Relaxed structures from a DFT study of an O vacancy near the interface of amorphous HfO2 on monolayer MoS2

They can include metastable forms and reference structures, such as a clean host or a free molecule. Learned potentials proposed many of the starting structures, and made any amorphous part.

A periodic cell (H8Hf46Mo16O95S32, charge +1, net moment 1 μB), relaxed in r2SCAN+rVV10:
197
Lattice="12.6898 0 0 0 10.9897 0 0 0 19.6023" pbc="T T T"
S 1.387 1.421 1.547
S 4.533 1.427 1.547
S 7.707 1.422 1.507
S 10.912 1.431 1.54
S 9.324 4.147 1.52
S 6.12 4.162 1.528
S 12.502 4.152 1.53
S 1.395 6.911 1.522
S 7.709 6.912 1.495
S 10.911 6.897 1.481
S 2.98 9.68 1.533
S 6.123 9.679 1.544
S 9.32 9.69 1.504
S 12.514 9.675 1.492
S 2.961 4.163 1.569
S 4.527 6.935 1.561
Mo 9.307 6 3.043
Mo 10.92 8.739 3.025
Mo 2.961 0.507 3.112
Mo 6.133 0.512 3.094
Mo 9.302 0.516 3.067
Mo 12.487 0.494 3.089
Mo 1.379 3.246 3.119
Mo 4.553 3.252 3.111
Mo 7.722 3.255 3.066
Mo 10.906 3.26 3.097
Mo 2.965 6 3.109
Mo 6.138 6.003 3.076
Mo 12.491 5.997 3.068
Mo 1.39 8.744 3.071
Mo 7.721 8.745 3.053
Mo 4.554 8.758 3.106
S 7.721 1.433 4.635
S 10.872 1.413 4.647
S 6.155 4.179 4.638
S 9.303 4.186 4.628
S 1.375 6.919 4.645
S 7.736 6.924 4.609
S 10.882 6.916 4.585
S 9.327 9.634 4.563
S 12.488 9.632 4.605
S 1.356 1.402 4.659
S 4.553 1.42 4.669
S 2.976 4.172 4.68
S 12.48 4.189 4.653
S 4.567 6.918 4.653
S 2.958 9.654 4.658
S 6.159 9.663 4.652
H 9.045 10.158 6.614
H 11.289 7.47 6.928
H 8.932 3.401 7.155
O 2.511 2.062 7.257
H 6.258 5.347 7.297
O 12.156 7.544 7.348
O 11.859 10.709 7.295
O 9.102 10.809 7.327
O 12.014 2.625 7.395
O 6.707 6.202 7.427
Hf 10.685 1.238 7.553
O 1.568 4.776 7.621
O 3.643 6.599 7.622
O 5.313 3.843 7.799
O 4.309 9.784 7.827
O 8.876 2.813 7.93
O 1.908 9.795 7.952
Hf 3.113 0.516 8.322
O 5.225 1.054 8.259
Hf 3.569 4.711 8.265
O 10.943 5.082 8.335
Hf 1.028 2.863 8.359
Hf 12.662 9.316 8.385
O 7.572 8.886 8.517
Hf 6.584 2.581 8.642
Hf 0.076 5.845 8.562
Hf 3.243 8.206 8.615
Hf 5.99 10.139 8.852
O 1.294 7.515 9.055
Hf 7.106 6.903 9.172
O 1.012 1.11 9.292
Hf 9.102 10.05 9.341
O 7.531 0.592 9.35
O 10.718 8.856 9.384
O 10.392 0.722 9.472
O 9.042 6.54 9.482
O 5.291 8.034 9.532
O 2.931 3.208 9.598
O 7.445 4.471 9.555
Hf 9.578 4.494 9.612
O 0.514 4.274 9.887
O 3.711 5.543 10.151
O 3.155 0.19 10.323
O 0.431 9.717 10.343
O 12.181 6.591 10.446
O 5.916 2.549 10.503
O 11.061 3.251 10.575
O 3.067 8.303 10.748
O 5.752 10.527 10.769
O 8.494 2.615 10.986
Hf 10.219 7.436 10.954
O 8.566 8.846 10.975
O 6.49 6.233 11.11
Hf 1.153 0.532 11.185
Hf 0.879 7.965 11.169
Hf 10.299 1.638 11.297
Hf 4.608 6.967 11.305
Hf 7.019 1.069 11.415
O 10.241 5.404 11.366
Hf 2.941 3.995 11.46
Hf 6.825 4.167 11.572
Hf 12.182 4.721 11.649
Hf 4.013 10.169 11.859
O 1.501 5.416 11.96
O 1.791 2.297 12.096
O 12.022 0.784 12.169
O 11.645 8.293 12.151
O 4.874 4.241 12.284
O 5.233 8.587 12.517
O 2.049 10.233 12.48
Hf 8.193 9.222 12.914
O 4.604 0.62 12.999
O 6.824 2.451 13.043
O 8.206 4.659 13.026
O 9.266 7.367 13.009
O 1.504 7.877 13.029
O 3.729 6.54 13.112
O 7.218 10.918 13.141
O 9.752 1.658 13.253
O 12.288 3.573 13.347
O 9.921 9.859 13.466
O 12.174 6.14 13.621
O 2.783 4.017 13.694
Hf 1.786 6.068 13.986
Hf 11.167 0.358 14.111
Hf 1.313 2.589 14.138
Hf 11.06 7.922 14.074
O 6.009 5.924 14.175
Hf 8.521 2.994 14.28
Hf 8.042 6.242 14.412
Hf 4.977 7.702 14.362
Hf 1.585 9.448 14.381
Hf 5.908 0.875 14.459
Hf 4.643 4.431 14.456
O 7.147 8.269 14.454
O 12.23 9.592 14.543
O 1.702 0.535 14.656
O 3.541 9.096 14.834
O 4.776 2.456 15.139
O 9.979 6.129 15.137
Hf 11.557 4.761 15.156
O 12.432 1.754 15.331
O 0.93 4.561 15.311
O 10.181 3.243 15.433
O 3.464 5.862 15.449
O 1.353 7.529 15.368
O 7.519 1.765 15.539
O 7.786 4.494 15.511
O 5.708 10.277 15.651
O 10.172 0.522 15.784
O 9.904 8.686 15.841
O 2.249 2.587 16.103
O 11.97 6.569 16.362
O 5.212 7.776 16.39
O 7.834 6.895 16.487
O 5.272 4.48 16.587
Hf 7.053 8.861 16.639
O 1.62 9.669 16.632
Hf 1.26 0.713 16.708
Hf 3.87 9.508 16.85
Hf 11.208 2.077 17.025
Hf 4.215 2.444 17.106
O 11.813 4.087 17.139
Hf 10.149 7.092 17.096
O 8.064 10.509 17.133
Hf 0.802 7.73 17.236
O 3.319 0.52 17.299
Hf 1.209 3.978 17.286
Hf 7.19 5.04 17.341
Hf 10.244 10.172 17.331
O 12.057 0.111 17.386
Hf 3.79 5.997 17.441
Hf 7.732 1.527 17.515
O 1.606 5.924 17.821
O 3.036 7.916 17.804
O 5.784 1.548 17.921
O 11.572 8.455 17.916
O 0.517 2.207 17.998
O 3.23 4.001 18.035
O 7.83 3.408 18.143
O 5.616 9.454 18.148
O 9.736 1.242 18.176
O 9.163 5.636 18.221
O 8.912 8.494 18.227
O 5.654 6.047 18.512
H 5.797 10.332 18.52
H 9.547 4.863 18.652
H 5.815 6.781 19.117
H 8.804 8.329 19.17

A periodic cell (H8Hf46Mo16O95S32, charge +2), relaxed in r2SCAN+rVV10:
197
Lattice="12.6898 0 0 0 10.9897 0 0 0 19.6023" pbc="T T T"
S 4.526 1.468 1.541
S 7.707 1.464 1.504
S 10.909 1.475 1.549
S 6.119 4.2 1.523
S 9.325 4.188 1.526
S 12.494 4.193 1.537
S 10.907 6.938 1.486
S 1.387 6.952 1.52
S 4.524 6.976 1.548
S 7.71 6.953 1.491
S 2.971 9.723 1.528
S 6.12 9.724 1.535
S 9.32 9.734 1.5
S 12.508 9.721 1.498
S 1.377 1.463 1.551
S 2.953 4.203 1.564
Mo 9.303 6.041 3.047
Mo 7.717 8.788 3.045
Mo 10.916 8.782 3.029
Mo 2.956 0.549 3.109
Mo 12.481 0.537 3.099
Mo 6.128 0.555 3.087
Mo 9.298 0.559 3.069
Mo 1.375 3.288 3.121
Mo 4.547 3.293 3.103
Mo 7.718 3.296 3.065
Mo 10.9 3.3 3.108
Mo 2.963 6.042 3.101
Mo 6.134 6.045 3.068
Mo 12.488 6.038 3.072
Mo 1.387 8.786 3.07
Mo 4.55 8.801 3.094
S 7.711 1.476 4.631
S 6.147 4.221 4.63
S 9.293 4.228 4.634
S 1.378 6.96 4.641
S 4.565 6.962 4.642
S 7.726 6.969 4.603
S 10.878 6.958 4.588
S 6.154 9.705 4.643
S 9.319 9.674 4.561
S 12.486 9.673 4.61
S 1.356 1.445 4.661
S 4.55 1.462 4.662
S 10.863 1.453 4.665
S 2.977 4.216 4.676
S 12.478 4.231 4.659
S 2.958 9.695 4.652
H 8.969 10.331 6.506
H 11.414 7.471 6.83
H 8.878 3.366 7.146
H 6.31 5.236 7.221
O 2.533 2.056 7.294
O 12.247 7.559 7.313
O 11.762 10.712 7.348
O 8.992 10.905 7.29
O 6.817 6.051 7.382
O 11.966 2.653 7.459
Hf 10.636 1.278 7.61
O 1.568 4.772 7.64
O 3.661 6.562 7.598
O 5.338 3.808 7.838
O 4.309 9.76 7.813
O 8.852 2.795 7.936
O 1.919 9.803 7.946
Hf 3.133 0.498 8.338
O 5.291 1.004 8.27
Hf 3.566 4.684 8.259
O 10.935 5.198 8.278
Hf 1.02 2.86 8.371
Hf 12.683 9.332 8.361
O 7.583 8.784 8.475
Hf 0.101 5.871 8.568
Hf 3.26 8.17 8.593
Hf 6.595 2.558 8.656
Hf 6.006 10.053 8.818
Hf 7.071 6.812 9.128
O 1.328 7.513 9.068
Hf 9.114 9.946 9.196
O 0.96 1.105 9.29
O 10.743 8.799 9.332
O 7.522 0.422 9.546
O 10.273 0.676 9.533
O 9.001 6.62 9.541
O 5.3 7.945 9.468
O 2.89 3.208 9.61
O 7.528 4.39 9.62
Hf 9.62 4.621 9.573
O 0.426 4.255 9.88
O 3.689 5.541 10.13
O 3.118 0.191 10.343
O 0.424 9.721 10.326
O 5.82 2.582 10.488
O 12.211 6.624 10.461
O 10.932 3.285 10.603
O 3.107 8.317 10.741
O 5.612 10.372 10.698
Hf 10.267 7.504 10.98
O 8.706 9.109 11.036
O 6.498 6.189 11.087
Hf 1.118 0.546 11.181
O 8.332 2.328 11.152
Hf 0.9 7.994 11.173
Hf 10.238 1.669 11.321
O 10.266 5.471 11.343
Hf 4.626 6.926 11.302
Hf 6.654 1.012 11.461
Hf 2.949 3.979 11.47
Hf 6.833 4.129 11.614
Hf 12.181 4.744 11.677
Hf 3.951 10.1 11.869
O 1.507 5.373 11.963
O 1.798 2.283 12.111
O 11.991 0.778 12.151
O 11.674 8.326 12.184
O 4.865 4.276 12.258
O 5.232 8.553 12.52
O 2.008 10.226 12.483
O 4.84 0.639 12.791
O 8.268 4.628 13.005
O 9.272 7.377 12.999
O 1.514 7.862 13.031
Hf 8.228 9.226 12.99
O 6.705 2.534 13.148
O 3.712 6.535 13.084
O 7.347 10.986 13.114
O 9.807 1.664 13.303
O 12.281 3.553 13.344
O 9.953 9.857 13.524
O 12.168 6.114 13.576
O 2.818 3.985 13.708
Hf 1.817 6.05 13.983
Hf 11.207 0.356 14.13
O 6.02 5.887 14.127
Hf 11.084 7.899 14.12
Hf 1.319 2.584 14.152
Hf 8.525 2.969 14.279
Hf 8.045 6.219 14.4
Hf 4.963 7.653 14.362
Hf 1.592 9.429 14.394
Hf 5.944 0.881 14.492
Hf 4.689 4.359 14.451
O 7.136 8.247 14.464
O 12.247 9.562 14.596
O 1.695 0.53 14.659
O 3.576 9.134 14.794
O 4.721 2.361 15.149
Hf 11.558 4.745 15.134
O 9.969 6.097 15.125
O 12.436 1.764 15.348
O 0.939 4.556 15.299
O 3.526 5.848 15.417
O 1.436 7.51 15.367
O 10.17 3.244 15.457
O 7.772 4.471 15.488
O 7.525 1.731 15.552
O 5.73 10.277 15.652
O 10.19 0.514 15.795
O 9.87 8.663 15.848
O 2.239 2.577 16.122
O 11.964 6.662 16.223
O 5.209 7.762 16.381
O 7.831 6.861 16.475
O 5.283 4.412 16.564
Hf 7.065 8.832 16.648
O 1.632 9.661 16.623
Hf 1.255 0.711 16.722
Hf 3.881 9.504 16.845
Hf 11.198 2.084 17.037
Hf 4.208 2.429 17.133
O 11.81 4.13 17.127
Hf 10.145 7.073 17.09
O 8.072 10.488 17.13
Hf 0.804 7.737 17.216
O 3.313 0.506 17.316
Hf 1.203 3.98 17.287
Hf 7.198 5.007 17.331
Hf 10.246 10.163 17.339
O 12.064 0.1 17.393
Hf 3.792 5.998 17.423
Hf 7.732 1.496 17.542
O 1.587 5.934 17.79
O 3.045 7.909 17.793
O 5.784 1.541 17.938
O 11.568 8.421 17.916
O 0.489 2.219 18
O 3.224 4.015 18.026
O 7.864 3.384 18.123
O 5.619 9.426 18.142
O 9.742 1.213 18.187
O 9.155 5.625 18.218
O 8.901 8.468 18.222
O 5.649 6.007 18.485
H 5.803 10.285 18.553
H 9.537 4.865 18.675
H 5.805 6.698 19.141
H 8.781 8.271 19.158

A periodic cell (H8Hf46Mo16O95S32), relaxed in r2SCAN+rVV10:
197
Lattice="12.6898 0 0 0 10.9897 0 0 0 19.6023" pbc="T T T"
S 7.636 1.48 1.351
S 1.359 1.465 1.543
S 4.508 1.481 1.538
S 6.108 4.203 1.52
S 9.309 4.175 1.525
S 12.458 4.173 1.54
S 1.366 6.943 1.514
S 10.89 6.918 1.469
S 4.511 6.992 1.532
S 7.706 6.972 1.473
S 2.963 9.729 1.517
S 12.515 9.709 1.497
S 6.121 9.753 1.529
S 9.342 9.777 1.516
S 10.862 1.429 1.598
S 2.926 4.206 1.557
Mo 6.128 6.071 3.049
Mo 9.277 6.051 3.039
Mo 10.96 8.742 3.026
Mo 7.718 8.804 3.028
Mo 12.512 0.5 3.1
Mo 2.932 0.554 3.102
Mo 6.165 0.616 3.073
Mo 9.082 0.675 3.068
Mo 7.69 3.22 3.054
Mo 1.351 3.288 3.122
Mo 4.521 3.308 3.092
Mo 10.874 3.286 3.119
Mo 2.95 6.045 3.088
Mo 12.46 6.024 3.069
Mo 1.388 8.778 3.064
Mo 4.537 8.819 3.079
S 9.327 9.727 4.516
S 4.538 1.475 4.644
S 6.137 4.231 4.604
S 9.257 4.22 4.633
S 1.368 6.949 4.631
S 10.857 6.942 4.597
S 4.559 6.977 4.622
S 7.715 6.995 4.588
S 2.959 9.698 4.643
S 6.155 9.728 4.625
S 12.5 9.656 4.611
S 1.346 1.449 4.668
S 10.812 1.415 4.675
S 2.962 4.226 4.67
S 12.45 4.22 4.661
S 7.625 1.529 4.763
H 8.939 10.309 6.454
H 11.521 7.472 6.699
H 8.848 3.351 7.12
H 6.324 5.272 7.123
O 2.567 2.096 7.332
O 12.275 7.562 7.306
O 8.993 10.841 7.274
O 6.816 6.066 7.381
O 11.785 10.729 7.363
Hf 10.619 1.279 7.479
O 11.949 2.656 7.517
O 1.561 4.77 7.649
O 3.664 6.546 7.62
O 5.336 3.802 7.85
O 4.314 9.756 7.825
O 8.85 2.821 7.941
O 1.927 9.799 7.956
Hf 3.139 0.501 8.335
O 5.294 0.999 8.284
Hf 3.562 4.664 8.251
O 10.936 5.199 8.281
Hf 12.687 9.333 8.35
Hf 1.018 2.862 8.384
O 7.585 8.771 8.498
Hf 6.599 2.555 8.635
Hf 0.098 5.875 8.554
Hf 3.262 8.167 8.59
Hf 6.017 10.046 8.815
Hf 7.073 6.795 9.128
O 1.334 7.502 9.08
Hf 9.132 9.958 9.169
O 0.999 1.096 9.285
O 10.757 8.8 9.335
O 7.531 0.41 9.549
O 10.258 0.7 9.474
O 9.005 6.61 9.536
O 5.302 7.937 9.47
O 2.885 3.22 9.636
O 7.518 4.407 9.618
Hf 9.618 4.604 9.557
O 0.427 4.259 9.885
O 3.707 5.535 10.139
O 3.137 0.197 10.345
O 0.438 9.719 10.325
O 5.832 2.574 10.484
O 12.204 6.623 10.453
O 10.939 3.285 10.602
O 3.111 8.325 10.737
O 5.623 10.365 10.7
Hf 10.264 7.503 10.968
O 8.719 9.108 11.03
O 8.337 2.344 11.119
O 6.5 6.188 11.103
Hf 1.13 0.548 11.177
Hf 0.898 7.988 11.168
Hf 10.235 1.658 11.274
O 10.262 5.466 11.338
Hf 4.631 6.937 11.293
Hf 6.665 1.009 11.455
Hf 2.955 3.999 11.479
Hf 6.843 4.12 11.613
Hf 12.175 4.748 11.667
Hf 3.961 10.11 11.871
O 1.501 5.396 11.959
O 11.99 0.783 12.123
O 1.801 2.288 12.113
O 11.674 8.322 12.177
O 4.876 4.242 12.274
O 5.231 8.557 12.521
O 2.02 10.243 12.486
O 4.853 0.638 12.797
O 8.269 4.619 13.011
O 9.274 7.373 12.995
O 1.529 7.878 13.025
Hf 8.229 9.221 12.978
O 6.736 2.51 13.141
O 3.716 6.522 13.071
O 7.348 10.976 13.117
O 9.796 1.662 13.269
O 12.287 3.568 13.34
O 9.954 9.854 13.514
O 12.173 6.13 13.582
O 2.805 4.006 13.71
Hf 1.81 6.064 13.982
Hf 11.198 0.37 14.109
Hf 1.316 2.595 14.148
O 6.022 5.891 14.122
Hf 11.079 7.911 14.118
Hf 8.524 2.955 14.3
Hf 4.68 4.378 14.45
Hf 8.048 6.218 14.397
Hf 4.961 7.651 14.36
Hf 1.595 9.441 14.394
Hf 5.961 0.888 14.507
O 7.136 8.245 14.458
O 12.249 9.579 14.572
O 1.703 0.542 14.653
O 3.577 9.137 14.795
O 4.72 2.373 15.127
Hf 11.558 4.759 15.137
O 9.973 6.106 15.125
O 12.433 1.769 15.329
O 0.937 4.575 15.302
O 10.184 3.246 15.438
O 3.523 5.88 15.409
O 1.413 7.527 15.361
O 7.773 4.477 15.485
O 7.525 1.733 15.588
O 5.722 10.284 15.667
O 10.193 0.517 15.773
O 9.878 8.663 15.837
O 2.229 2.594 16.112
O 11.964 6.658 16.244
O 5.212 7.763 16.365
O 5.279 4.429 16.541
O 7.841 6.864 16.471
O 1.633 9.674 16.614
Hf 1.254 0.723 16.714
Hf 7.072 8.828 16.663
Hf 3.895 9.525 16.847
Hf 11.195 2.088 17.03
Hf 4.198 2.456 17.116
O 11.807 4.133 17.119
Hf 10.148 7.086 17.105
O 8.074 10.496 17.096
Hf 0.804 7.752 17.223
O 3.312 0.519 17.294
Hf 1.197 3.996 17.291
Hf 7.208 5.013 17.336
Hf 10.244 10.177 17.335
O 12.067 0.108 17.367
Hf 3.796 6.019 17.424
Hf 7.706 1.48 17.623
O 1.587 5.95 17.781
O 3.041 7.925 17.77
O 5.752 1.593 17.923
O 11.569 8.444 17.902
O 0.485 2.225 17.98
O 3.218 4.04 18.006
O 7.9 3.382 18.074
O 5.629 9.353 18.144
O 9.753 1.2 18.165
O 9.151 5.632 18.211
O 8.904 8.489 18.213
O 5.653 5.999 18.467
H 9.514 4.938 18.778
H 5.818 10.018 18.822
H 5.782 6.563 19.243
H 8.817 8.408 19.174

A periodic cell (H8Hf46Mo16O95S32), relaxed in r2SCAN+rVV10:
197
Lattice="12.6898 0 0 0 10.9897 0 0 0 19.6023" pbc="T T T"
S 1.384 1.403 1.544
S 4.531 1.41 1.549
S 7.702 1.405 1.509
S 10.906 1.411 1.535
S 6.115 4.147 1.528
S 9.318 4.132 1.518
S 12.498 4.136 1.529
S 1.391 6.892 1.524
S 7.704 6.897 1.5
S 10.905 6.881 1.483
S 2.977 9.661 1.535
S 6.12 9.659 1.548
S 9.314 9.672 1.51
S 12.509 9.655 1.492
S 2.958 4.146 1.57
S 4.523 6.915 1.563
Mo 9.303 5.983 3.045
Mo 10.915 8.722 3.029
Mo 2.956 0.489 3.112
Mo 6.129 0.494 3.096
Mo 9.298 0.5 3.068
Mo 12.482 0.475 3.084
Mo 1.375 3.227 3.118
Mo 4.549 3.235 3.112
Mo 7.718 3.238 3.066
Mo 10.901 3.24 3.093
Mo 2.961 5.982 3.112
Mo 6.133 5.986 3.08
Mo 12.486 5.979 3.069
Mo 1.386 8.726 3.071
Mo 4.549 8.739 3.109
Mo 7.717 8.728 3.061
S 7.718 1.416 4.637
S 10.87 1.395 4.642
S 6.152 4.161 4.641
S 9.3 4.167 4.627
S 1.369 6.902 4.648
S 7.732 6.904 4.615
S 10.878 6.898 4.588
S 9.325 9.62 4.574
S 12.484 9.616 4.605
S 1.349 1.382 4.656
S 4.548 1.402 4.67
S 2.971 4.152 4.681
S 12.475 4.17 4.651
S 4.563 6.899 4.658
S 2.952 9.637 4.659
S 6.153 9.646 4.657
H 9.056 10.087 6.713
H 11.216 7.446 7.003
O 2.477 2.039 7.227
H 8.996 3.398 7.161
O 12.028 2.582 7.348
O 11.863 10.672 7.273
H 6.26 5.397 7.389
O 12.104 7.524 7.371
O 9.112 10.798 7.362
O 6.682 6.269 7.5
Hf 10.686 1.199 7.567
O 1.563 4.762 7.603
O 3.618 6.614 7.613
O 5.303 3.867 7.78
O 4.288 9.787 7.818
O 8.924 2.808 7.931
O 1.881 9.781 7.962
Hf 3.08 0.511 8.316
O 5.164 1.076 8.256
Hf 1.014 2.85 8.338
Hf 3.567 4.721 8.257
O 10.973 5.017 8.332
Hf 12.624 9.297 8.409
O 7.543 8.95 8.512
Hf 0.074 5.824 8.557
Hf 3.229 8.213 8.625
Hf 6.567 2.582 8.652
Hf 5.961 10.188 8.848
O 1.277 7.508 9.049
Hf 7.154 7.001 9.217
O 7.5 0.652 9.268
O 1.012 1.107 9.293
O 9.075 6.472 9.437
O 10.698 8.871 9.425
Hf 9.065 10.097 9.447
O 10.444 0.71 9.475
O 7.451 4.425 9.549
O 2.946 3.2 9.576
Hf 9.581 4.427 9.608
O 5.27 8.064 9.557
O 0.546 4.257 9.89
O 3.682 5.552 10.141
O 3.147 0.183 10.319
O 12.175 6.554 10.436
O 0.432 9.702 10.359
O 5.931 2.541 10.508
O 11.081 3.202 10.566
O 3.043 8.29 10.759
O 5.768 10.565 10.777
Hf 10.207 7.388 10.932
O 8.487 8.651 10.895
O 8.527 2.648 11.003
O 6.486 6.231 11.09
Hf 1.143 0.519 11.188
Hf 0.869 7.933 11.171
Hf 10.282 1.582 11.318
Hf 4.601 6.959 11.297
Hf 7.108 1.053 11.409
Hf 2.919 3.996 11.436
O 10.239 5.359 11.369
Hf 6.823 4.158 11.55
Hf 12.174 4.681 11.628
Hf 4.015 10.177 11.849
O 1.49 5.432 11.954
O 1.775 2.301 12.086
O 11.642 8.261 12.133
O 12.028 0.77 12.197
O 4.86 4.263 12.265
O 5.226 8.594 12.488
O 2.051 10.238 12.485
Hf 8.22 9.281 12.798
O 6.829 2.448 13.038
O 8.186 4.678 13.023
O 9.268 7.383 12.99
O 1.499 7.882 13.032
O 4.518 0.596 13.063
O 3.738 6.55 13.133
O 7.168 10.915 13.154
O 9.752 1.66 13.282
O 12.288 3.577 13.355
O 9.94 9.852 13.454
O 12.181 6.15 13.644
O 2.77 4.024 13.676
Hf 1.775 6.071 13.984
Hf 11.167 0.356 14.124
Hf 1.309 2.593 14.131
Hf 11.048 7.933 14.05
O 6.01 5.952 14.184
Hf 8.515 3.014 14.272
Hf 5.005 7.744 14.337
Hf 5.891 0.893 14.437
Hf 4.63 4.465 14.436
Hf 8.045 6.279 14.387
O 7.165 8.313 14.405
Hf 1.587 9.453 14.378
O 12.233 9.589 14.545
O 1.695 0.539 14.659
O 3.54 9.096 14.836
O 4.779 2.499 15.127
O 9.985 6.161 15.13
Hf 11.555 4.775 15.162
O 12.433 1.76 15.337
O 0.925 4.561 15.314
O 10.178 3.261 15.441
O 1.349 7.532 15.374
O 7.513 1.791 15.538
O 7.8 4.525 15.505
O 3.432 5.835 15.465
O 5.705 10.299 15.65
O 10.171 0.532 15.797
O 9.906 8.713 15.852
O 2.252 2.594 16.099
O 11.974 6.552 16.401
O 5.23 7.798 16.368
O 7.84 6.928 16.469
O 5.277 4.505 16.591
Hf 7.067 8.894 16.593
O 1.625 9.676 16.638
Hf 1.265 0.72 16.708
Hf 3.881 9.515 16.842
Hf 11.211 2.088 17.026
Hf 4.221 2.46 17.09
O 11.818 4.087 17.148
Hf 10.153 7.113 17.092
Hf 0.807 7.732 17.239
O 8.065 10.531 17.154
O 3.328 0.53 17.29
Hf 1.213 3.985 17.284
Hf 7.19 5.069 17.323
Hf 10.245 10.186 17.341
O 12.059 0.124 17.398
Hf 3.793 5.995 17.439
Hf 7.733 1.554 17.505
O 1.613 5.926 17.837
O 3.05 7.919 17.799
O 5.786 1.569 17.917
O 11.583 8.471 17.918
O 0.531 2.215 18.004
O 3.237 4.002 18.04
O 7.818 3.438 18.141
O 5.634 9.452 18.137
O 9.735 1.274 18.184
O 9.163 5.659 18.217
O 8.928 8.509 18.235
O 5.661 6.09 18.508
H 5.822 10.325 18.515
H 9.542 4.874 18.629
H 5.824 6.886 19.03
H 8.809 8.337 19.175
